Relaxed point defects in Ga10Se13 (R3)

Each is one defect in a periodic cell, named by the atoms that it adds and removes. Nearby atoms may have rearranged, and its site needn't be the most stable one. Unless it was free, the lattice is the bulk crystal's, which may come from another functional.

Se in place of one Ga atom (Ga39Se53, charge -3), relaxed in r2SCAN+rVV10:
92
Lattice="-10.1199 0 0 -5.0599 -8.7641 0 -5.0599 -2.9214 28.2471" pbc="T T T"
Ga -10.811 -7.915 1.074
Ga -11.585 -4.163 1.141
Ga -8.033 -5.336 1.181
Ga -5.106 -2.753 1.197
Se -12.513 -6.29 1.78
Se -6.746 -1.156 1.808
Se -8.562 -7.596 1.891
Se -5.722 -5.026 1.881
Se -2.81 -2.328 1.981
Se -9.437 -3.575 2.073
Ga -12.358 -6.459 4.215
Ga -8.673 -7.71 4.394
Ga -5.991 -5.091 4.367
Ga -2.846 -2.529 4.469
Se -12.906 -8.721 4.556
Ga -9.443 -3.843 4.56
Se -6.428 -7.335 4.885
Se -3.689 -4.718 5.203
Se -4.472 -0.98 5.203
Se -10.22 -6.033 5.304
Se -7.258 -3.346 5.287
Se -10.85 -2.163 5.406
Se -13.941 -7.911 6.523
Ga -12.805 -8.559 8.448
Se -8.721 -2.028 8.68
Se -7.221 -9.238 8.839
Se -5.076 -3.048 8.781
Se -11.532 -4.353 8.855
Se -10.682 -7.809 9.011
Se -8.118 -5.61 8.979
Se -14.514 -6.769 9.241
Ga -9.477 -9.679 9.698
Ga -10.899 -2.268 9.73
Ga -13.634 -4.634 9.79
Ga -7.247 -3.601 9.766
Ga -6.635 -7.124 9.934
Se -12.961 -8.423 11.923
Se -9.391 -9.539 12.142
Se -13.516 -4.773 12.227
Se -7.374 -3.541 12.202
Se -10.755 -2.281 12.184
Se -6.681 -7.186 12.38
Ga -11.649 -10.097 12.955
Ga -15.035 -8.828 12.965
Ga -5.67 -5.058 13.029
Ga -13.034 -2.526 13.012
Ga -11.544 -10.126 15.378
Ga -15.097 -8.8 15.39
Ga -5.646 -5.003 15.449
Ga -12.997 -2.494 15.43
Se -9.349 -9.455 16.278
Se -12.873 -8.242 16.268
Se -6.572 -7.114 16.271
Se -13.504 -4.719 16.337
Se -7.339 -3.451 16.323
Se -10.707 -2.227 16.287
Ga -9.422 -9.539 18.688
Ga -12.845 -8.383 18.667
Ga -6.46 -6.992 18.676
Ga -13.566 -4.558 18.741
Ga -7.164 -3.45 18.728
Ga -10.842 -2.154 18.694
Se -10.745 -7.789 19.5
Se -8.015 -5.463 19.541
Se -13.693 -10.449 19.641
Se -17.303 -9.137 19.619
Se -14.361 -6.699 19.638
Se -11.403 -4.251 19.567
Se -4.992 -2.914 19.678
Se -15.094 -8.697 22.723
Se -8.654 -7.459 22.704
Se -12.213 -6.146 22.719
Se -5.687 -4.87 22.739
Se -9.277 -3.694 22.695
Se -13.015 -2.444 22.738
Se -11.411 -9.99 22.771
Ga -13.541 -10.344 23.668
Ga -17.298 -9.203 23.65
Ga -10.841 -7.92 23.722
Ga -14.444 -6.534 23.669
Ga -7.775 -5.395 23.662
Ga -11.499 -3.987 23.665
Se -13.5 -10.458 26.047
Se -17.469 -9.164 26.026
Se -7.821 -5.208 26.046
Se -11.654 -4.073 26.038
Se -10.729 -7.951 26.118
Se -14.398 -6.408 26.055
Ga -15.786 -10.739 26.921
Ga -13.035 -8.225 26.991
Ga -16.593 -7.064 26.957
Ga -10.056 -5.727 27.003

Se in place of one Ga atom (Ga39Se53, charge -5), loosely relaxed in r2SCAN+rVV10:
92
Lattice="-10.1199 0 0 -5.0599 -8.7641 0 -5.0599 -2.9214 28.2471" pbc="T T T"
Se -5.05 -2.138 0.269
Ga -7.933 -5.394 1.347
Ga -11.717 -4.024 1.314
Ga -11.028 -7.858 1.479
Se -5.726 -4.952 2.048
Se -9.404 -3.583 2.066
Se -8.658 -7.591 2.162
Se -12.574 -6.134 2.207
Se -2.584 -2.101 2.275
Se -7.051 -0.975 2.436
Ga -5.851 -5.001 4.383
Ga -9.431 -3.564 4.505
Ga -8.564 -7.423 4.567
Ga -12.333 -6.244 4.626
Ga -2.669 -2.421 4.572
Ga -6.587 -0.96 4.693
Se -6.414 -7.064 5.418
Se -10.09 -5.728 5.46
Se -3.682 -4.484 5.489
Se -7.22 -3.229 5.495
Se -10.731 -1.963 5.638
Se -4.271 -0.759 5.556
Se -12.998 -8.143 5.828
Se -7.203 -9.129 8.701
Se -14.373 -6.692 8.721
Se -7.978 -5.435 8.749
Se -11.438 -4.231 8.729
Se -4.992 -2.903 8.71
Se -8.6 -1.666 8.685
Se -10.73 -7.763 8.908
Ga -13.561 -4.564 9.642
Ga -7.175 -3.44 9.645
Ga -10.834 -2.139 9.596
Ga -9.418 -9.526 9.701
Ga -12.846 -8.367 9.703
Ga -6.472 -6.987 9.665
Se -13.493 -4.717 12.027
Se -10.648 -2.204 12.004
Se -9.351 -9.488 12.104
Se -12.905 -8.274 12.122
Se -6.615 -7.14 12.066
Se -7.332 -3.482 12.054
Ga -15.149 -8.795 12.982
Ga -5.628 -5.054 12.952
Ga -12.905 -2.505 12.992
Ga -6.465 -1.411 12.994
Ga -3.626 -2.673 15.24
Ga -5.399 -4.462 15.269
Ga -11.632 -10.14 15.418
Ga -15.322 -8.786 15.421
Se -6.584 -6.923 16.1
Se -11.017 -2.191 16.147
Se -9.477 -9.272 16.211
Se -13.03 -8.27 16.177
Se -7.483 -3.482 16.225
Se -13.319 -5.013 16.325
Ga -6.564 -7.018 18.473
Ga -10.951 -2.178 18.518
Ga -9.507 -9.529 18.597
Ga -12.976 -8.397 18.588
Ga -13.6 -4.665 18.641
Ga -7.288 -3.463 18.629
Se -13.818 -10.478 19.546
Se -17.385 -9.136 19.501
Se -10.893 -7.877 19.526
Se -8.073 -5.495 19.47
Se -5.064 -2.961 19.487
Se -14.496 -6.754 19.585
Se -11.489 -4.225 19.563
Se -13.03 -2.428 22.517
Se -9.285 -3.8 22.629
Se -8.724 -7.691 22.652
Se -12.315 -6.33 22.697
Se -5.654 -5.04 22.675
Se -11.536 -10.222 22.868
Se -15.163 -8.858 22.889
Ga -11.593 -4.058 23.381
Ga -7.787 -5.596 23.461
Ga -10.918 -8.112 23.671
Ga -17.401 -9.358 23.836
Ga -14.507 -6.688 23.784
Ga -13.648 -10.531 23.865
Se -11.827 -4.2 25.725
Se -7.885 -5.462 25.821
Se -10.835 -8.178 26.086
Se -17.473 -9.422 26.192
Se -14.512 -6.602 26.201
Se -13.557 -10.716 26.273
Ga -10.214 -5.881 26.419
Ga -13.13 -8.429 27.129
Ga -16.784 -7.282 27.063
Ga -10.568 -2.859 27.473

Se in place of one Ga atom (Ga39Se53, charge -2, atomic moments summing to 0.6 μB), loosely relaxed in r2SCAN+rVV10:
92
Lattice="-10.1199 0 0 -5.0599 -8.7641 0 -5.0599 -2.9214 28.2471" pbc="T T T"
Ga -10.799 -7.944 1.091
Ga -11.593 -4.186 1.142
Ga -8.019 -5.358 1.167
Ga -5.13 -2.763 1.187
Se -12.499 -6.321 1.844
Se -8.543 -7.604 1.934
Se -5.711 -5.04 1.887
Se -6.713 -1.158 1.925
Se -9.422 -3.578 2.034
Se -2.821 -2.334 1.965
Ga -12.229 -6.381 4.245
Ga -8.548 -7.636 4.412
Ga -5.904 -5.087 4.365
Ga -2.801 -2.496 4.424
Ga -9.373 -3.764 4.506
Se -12.513 -8.73 4.8
Se -6.287 -7.338 4.933
Se -3.605 -4.678 5.223
Se -10.095 -5.95 5.325
Se -7.185 -3.353 5.303
Se -10.781 -2.057 5.313
Se -4.335 -0.891 5.346
Se -13.598 -7.796 6.632
Se -8.788 -2.055 8.632
Se -7.245 -9.256 8.83
Se -11.588 -4.367 8.82
Se -5.113 -3.06 8.761
Ga -12.964 -8.589 8.898
Se -10.733 -7.886 8.885
Se -8.187 -5.627 8.963
Se -14.641 -6.71 9.117
Ga -9.506 -9.692 9.682
Ga -7.284 -3.624 9.732
Ga -10.943 -2.307 9.733
Ga -13.675 -4.628 9.798
Ga -6.722 -7.144 9.946
Se -12.982 -8.447 11.803
Se -9.411 -9.55 12.113
Se -13.53 -4.792 12.212
Se -7.392 -3.553 12.164
Se -10.773 -2.298 12.172
Se -6.701 -7.197 12.371
Ga -15.05 -8.839 12.925
Ga -6.602 -1.353 12.912
Ga -5.687 -5.061 13.021
Ga -13.056 -2.536 13.009
Ga -11.566 -10.112 15.351
Ga -15.082 -8.788 15.36
Ga -5.656 -4.994 15.437
Ga -13.019 -2.486 15.426
Se -9.37 -9.44 16.245
Se -6.576 -7.117 16.226
Se -10.719 -2.211 16.246
Se -12.874 -8.23 16.252
Se -13.515 -4.718 16.312
Se -7.359 -3.444 16.281
Ga -6.472 -6.997 18.638
Ga -9.439 -9.547 18.663
Ga -12.86 -8.386 18.664
Ga -13.583 -4.558 18.724
Ga -7.177 -3.454 18.693
Ga -10.859 -2.155 18.664
Se -10.76 -7.807 19.501
Se -8.031 -5.469 19.497
Se -11.413 -4.257 19.532
Se -13.711 -10.46 19.615
Se -17.318 -9.137 19.585
Se -14.381 -6.698 19.618
Se -5.012 -2.918 19.661
Se -15.118 -8.695 22.726
Se -8.668 -7.462 22.724
Se -12.25 -6.149 22.738
Se -9.295 -3.705 22.715
Se -13.029 -2.439 22.724
Se -11.434 -10.009 22.79
Se -5.705 -4.847 22.786
Ga -13.571 -10.344 23.671
Ga -17.313 -9.209 23.658
Ga -10.867 -7.928 23.712
Ga -14.48 -6.539 23.688
Ga -7.793 -5.399 23.689
Ga -11.528 -3.985 23.659
Se -17.501 -9.197 26.045
Se -11.689 -4.075 26.046
Se -13.522 -10.476 26.059
Se -10.745 -7.954 26.115
Se -14.427 -6.433 26.085
Se -7.857 -5.228 26.083
Ga -15.802 -10.754 26.929
Ga -13.041 -8.247 26.981
Ga -16.628 -7.098 26.956
Ga -10.104 -5.733 26.996

One interstitial Ga atom (Ga81Se104, charge +1), relaxed in r2SCAN+rVV10:
185
Lattice="-10.1199 -5.8427 14.1235 0 11.6854 14.1235 -10.1199 5.8427 -14.1235" pbc="T T T"
Se -10.813 3.877 -8.769
Se -11.471 7.42 -8.769
Se -8.043 6.223 -8.737
Se -15.167 2.923 -5.447
Se -5.053 2.929 -5.447
Se -8.694 4.15 -5.442
Se -12.292 5.469 -5.449
Se -9.352 7.911 -5.441
Se -10.096 11.688 -5.448
Ga -7.245 2.395 -4.5
Ga -10.928 3.69 -4.497
Ga -14.53 5.08 -4.501
Ga -7.886 6.214 -4.467
Ga -11.597 7.615 -4.499
Ga -8.611 10.039 -4.479
Se -13.563 1.153 -2.081
Se -3.453 1.153 -2.084
Se -17.509 2.411 -2.085
Se -7.394 2.413 -2.082
Se -10.772 3.637 -2.07
Se -14.443 5.203 -2.08
Se -4.326 5.206 -2.069
Se -7.873 6.379 -2.054
Se -11.697 7.515 -2.07
Se -8.502 9.914 -2.071
Se -12.443 11.182 -2.088
Se -9.382 13.971 -2.076
Ga -15.823 0.86 -1.215
Ga -5.712 0.851 -1.212
Ga -13.063 3.39 -1.215
Ga -2.934 3.379 -1.208
Ga -16.632 4.512 -1.215
Ga -6.52 4.508 -1.203
Ga -10.128 5.84 -1.218
Ga -10.777 9.619 -1.207
Ga -8.011 12.16 -1.202
Ga -11.578 13.288 -1.212
Ga -15.828 0.857 1.222
Ga -5.713 0.855 1.225
Ga -13.066 3.391 1.222
Ga -2.949 3.387 1.229
Ga -16.637 4.513 1.221
Ga -6.51 4.515 1.235
Ga -10.117 5.841 1.216
Ga -10.769 9.624 1.232
Ga -8.011 12.15 1.235
Ga -11.575 13.283 1.225
Se -13.566 1.153 2.086
Se -3.454 1.153 2.09
Se -17.516 2.407 2.086
Se -7.392 2.413 2.092
Se -10.77 3.632 2.053
Se -14.451 5.205 2.086
Se -4.325 5.203 2.092
Se -7.879 6.375 2.054
Se -11.696 7.51 2.061
Se -8.51 9.915 2.094
Se -12.451 11.178 2.091
Se -9.388 13.965 2.093
Ga -16.646 -1.156 4.481
Ga -6.525 -1.155 4.485
Ga -13.632 1.294 4.51
Ga -3.514 1.294 4.518
Ga -17.359 2.394 4.51
Ga -7.233 2.392 4.519
Ga -10.916 3.683 4.478
Ga -0.806 3.678 4.487
Ga -14.544 5.072 4.508
Ga -4.424 5.069 4.519
Ga -17.975 6.229 4.478
Ga -7.847 6.229 4.487
Ga -11.585 7.619 4.49
Ga -8.574 10.062 4.524
Ga -12.297 11.161 4.52
Ga -5.862 12.443 4.488
Ga -9.486 13.833 4.518
Ga -12.909 14.991 4.486
Se -10.81 -1.964 5.353
Se -14.416 -0.85 5.424
Se -4.298 -0.85 5.432
Se -8.066 0.377 5.355
Se -11.486 1.6 5.384
Se -18.823 4.144 5.423
Se -8.7 4.145 5.426
Se -12.294 5.461 5.423
Se -2.174 5.461 5.431
Se -15.885 6.775 5.382
Se -5.752 6.797 5.357
Se -9.356 7.915 5.434
Se -13.129 9.144 5.358
Se -3.006 9.142 5.36
Se -16.533 10.342 5.353
Se -6.412 10.345 5.362
Se -13.763 12.91 5.43
Se -7.234 14.225 5.429
Se -15.177 2.92 5.463
Se -5.056 2.92 5.477
Se -10.118 11.685 5.48
Se -8.696 -1.708 8.677
Se -12.282 -0.387 8.682
Se -15.868 0.923 8.75
Se -9.347 2.069 8.679
Se -13.087 3.311 8.741
Se -2.975 3.319 8.719
Se -16.549 4.522 8.75
Se -6.424 4.516 8.735
Se -10.107 5.838 8.673
Se -13.753 7.074 8.681
Se -3.633 7.067 8.682
Se -17.34 8.381 8.683
Se -7.225 8.387 8.679
Se -10.8 9.697 8.732
Se -14.396 10.841 8.674
Se -4.284 10.833 8.681
Se -8.03 12.077 8.727
Se -11.476 13.28 8.747
Se -5.748 0.939 8.75
Ga -7.235 -3.45 9.617
Ga -10.904 -2.182 9.627
Ga -14.497 -0.801 9.648
Ga -7.836 0.365 9.63
Ga -11.54 1.736 9.647
Ga -8.555 4.204 9.625
Ga -2.184 5.322 9.615
Ga -12.279 5.365 9.633
Ga -5.856 6.605 9.625
Ga -19.584 8.009 9.629
Ga -9.459 8.009 9.622
Ga -2.776 9.145 9.632
Ga -12.89 9.167 9.629
Ga -16.62 10.546 9.625
Ga -6.512 10.538 9.626
Ga -13.619 12.978 9.62
Ga -3.503 12.962 9.619
Ga -15.959 6.649 9.656
Ga -15.164 2.919 10.648
Se -8.503 4.069 12.044
Se -12.452 5.332 12.042
Se -9.381 8.118 12.041
Se -10.77 -2.219 12.056
Se -7.879 0.526 12.057
Se -11.694 1.668 12.062
Se -15.832 6.55 12.07
Se -5.708 6.553 12.053
Se -12.932 9.299 12.059
Se -2.818 9.3 12.059
Se -16.747 10.433 12.051
Se -6.635 10.432 12.052
Ga -10.109 -0.019 12.907
Ga -10.759 3.781 12.918
Ga -7.994 6.309 12.91
Ga -11.572 7.447 12.913
Ga -15.168 8.77 12.907
Ga -5.057 8.759 12.903
Ga -10.121 -0.005 15.341
Ga -8.005 6.306 15.346
Ga -15.179 8.759 15.341
Ga -5.059 8.758 15.337
Ga -10.774 3.78 15.356
Ga -11.575 7.432 15.351
Se -10.775 -2.21 16.183
Se -7.88 0.534 16.174
Se -11.702 1.665 16.177
Se -8.515 4.072 16.213
Se -12.459 5.332 16.214
Se -15.836 6.554 16.18
Se -5.713 6.552 16.179
Se -9.389 8.118 16.211
Se -12.942 9.291 16.182
Se -2.821 9.297 16.18
Se -16.763 10.431 16.178
Se -6.641 10.428 16.18
Ga -11.59 1.769 18.609
Ga -8.575 4.22 18.64
Ga -12.297 5.316 18.644
Ga -5.86 6.601 18.607
Ga -9.483 7.99 18.638
Ga -12.904 9.143 18.613
Se -9.36 2.073 19.55
Se -10.118 5.842 19.6
Se -13.764 7.065 19.556
Se -7.234 8.38 19.552
Se -10.803 3.852 22.862
Se -8.037 6.225 22.862
Se -11.489 7.429 22.853
